Relaxed structures from a DFT study of Al on Si's site next to As on Si's site in SiO2 (P3221)

They can include metastable forms, forms that only their symmetry keeps from distorting, and reference structures, such as a clean host or a free molecule. Many lattices were held, and may come from another functional. Learned potentials proposed many of the starting structures, and made any amorphous part.

A supercell with the defect (1 Al, 1 As, 96 O and 46 Si atoms), relaxed in r2SCAN:
144
Lattice="-12.2981 4.2602 0 -2.4596 -12.7805 0 7.3788 4.2602 10.8321" pbc="T T T"
Si -6.049 -10.511 0.014
Si -8.493 -6.279 0.036
Si -11.018 -2.042 0.007
Si -8.515 2.231 0.008
Al -13.418 -6.109 0.067
O -11.788 -6.015 0.58
O -7.006 -6.021 0.609
O -2.155 -6.018 0.596
O -9.556 -1.78 0.64
O -4.627 -1.752 0.64
O -11.998 2.502 0.617
O -7.069 2.49 0.64
O -4.598 -10.28 0.658
O -9.551 1.755 1.134
O -4.576 -6.767 1.182
O -12.011 -2.533 1.179
O -7.085 -2.492 1.158
O -2.166 -2.494 1.158
O -4.608 1.759 1.166
O -2.133 -11.02 1.289
O -9.402 -6.8 1.265
Si -3.599 -10.79 1.838
Si -10.916 -6.535 1.801
Si -6.043 -6.53 1.804
Si -1.189 -6.543 1.783
Si -8.545 -2.266 1.804
Si -3.628 -2.265 1.804
Si -11.011 1.998 1.793
Si -6.059 1.996 1.813
O -11.489 -7.92 2.426
O -6.585 -7.908 2.442
O -1.729 -7.912 2.439
O -4.145 -3.653 2.444
O -11.523 0.605 2.417
O -6.601 0.616 2.442
O -1.731 0.61 2.45
O -9.046 -3.652 2.453
O -1.114 -5.41 2.943
O 1.369 -1.144 2.95
O -3.625 -9.668 3.022
O -10.875 -5.457 3.019
O -6.003 -5.418 2.981
O -3.574 -1.168 2.989
O -8.483 -1.136 2.959
O -6.004 3.119 2.971
Si -7.522 -8.518 3.609
Si -2.65 -8.534 3.614
Si -9.969 -4.278 3.624
Si -5.077 -4.262 3.615
Si -0.161 -4.278 3.58
Si -7.545 0.006 3.605
Si -2.642 -0.008 3.618
Si -9.997 4.279 3.577
O -1.077 -3.114 4.222
O -8.479 1.156 4.239
O 1.358 1.152 4.228
O -8.452 -7.375 4.263
O -3.56 -7.366 4.266
O -10.916 -3.137 4.259
O -6.015 -3.119 4.262
O -3.592 1.117 4.276
O 0.776 -4.893 4.744
O -1.698 -9.133 4.779
O -9.006 -4.854 4.794
O -4.143 -4.864 4.794
O -6.606 -0.612 4.767
O -1.693 -0.62 4.781
O -4.127 3.644 4.777
O -9.086 3.661 4.762
Si -8.528 -6.257 5.422
Si 1.316 -6.261 5.404
Si -3.596 -6.246 5.419
Si -6.093 -1.991 5.417
Si -1.135 -2.001 5.39
Si -8.544 2.287 5.396
Si -3.633 2.251 5.425
Si 1.289 2.256 5.404
O -9.525 -1.741 6.042
O -7.075 2.559 6.005
O -7.06 -6.041 6.077
O -2.14 -5.998 6.062
O -4.626 -1.759 6.065
O 0.311 -1.758 6.052
O -2.175 2.473 6.076
O 2.748 2.492 6.054
O -2.143 -2.53 6.548
O -4.582 -6.752 6.611
O 0.321 -6.753 6.581
O -7.078 -2.486 6.596
O 2.77 -2.485 6.574
O 0.291 1.739 6.571
O -4.641 1.771 6.591
O -7.078 6.034 6.583
Si -6.063 -6.604 7.201
Si -1.136 -6.515 7.221
Si -3.586 -2.252 7.183
Si -8.544 -2.228 7.235
Si 1.315 -2.249 7.225
Si -6.119 2.013 7.189
Si -1.161 1.972 7.23
Si 3.754 2.007 7.219
O -4.076 -3.737 7.756
O -6.699 0.636 7.771
O -1.67 -7.903 7.85
O 3.237 -7.887 7.855
O 0.784 -3.631 7.867
O -1.679 0.592 7.892
O 3.253 0.624 7.88
O -4.127 4.817 7.865
O -6.043 -5.504 8.445
O -1.077 -5.405 8.395
O 3.789 -5.375 8.398
O -3.518 -1.212 8.403
O 1.368 -1.121 8.382
O -6.057 3.114 8.376
O -1.084 3.111 8.382
O 3.814 3.14 8.371
Si 2.299 -8.505 9.017
Si -0.137 -4.258 9.038
As -5.095 -4.232 9.021
Si 2.293 0.027 9.036
Si -7.583 0.07 9.016
Si -5.098 4.225 9.03
Si -0.153 4.265 9.009
Si -2.605 -0.041 9.061
O -6.102 -3.045 9.541
O 3.74 -3.013 9.575
O 1.347 1.192 9.637
O -1.096 5.441 9.62
O 1.369 -7.367 9.674
O -1.091 -3.128 9.686
O -3.562 1.097 9.677
O -6.005 5.399 9.658
O 0.8 -4.869 10.201
O -4.077 -4.818 10.241
O -1.667 -0.642 10.228
O 3.197 -0.557 10.244
O -6.638 -0.416 10.19
O -4.165 3.599 10.188
O 5.7 3.638 10.166
O 0.758 3.68 10.209
Si 3.746 -1.971 10.809
Si 1.29 2.284 10.828
Si 6.211 2.261 10.821
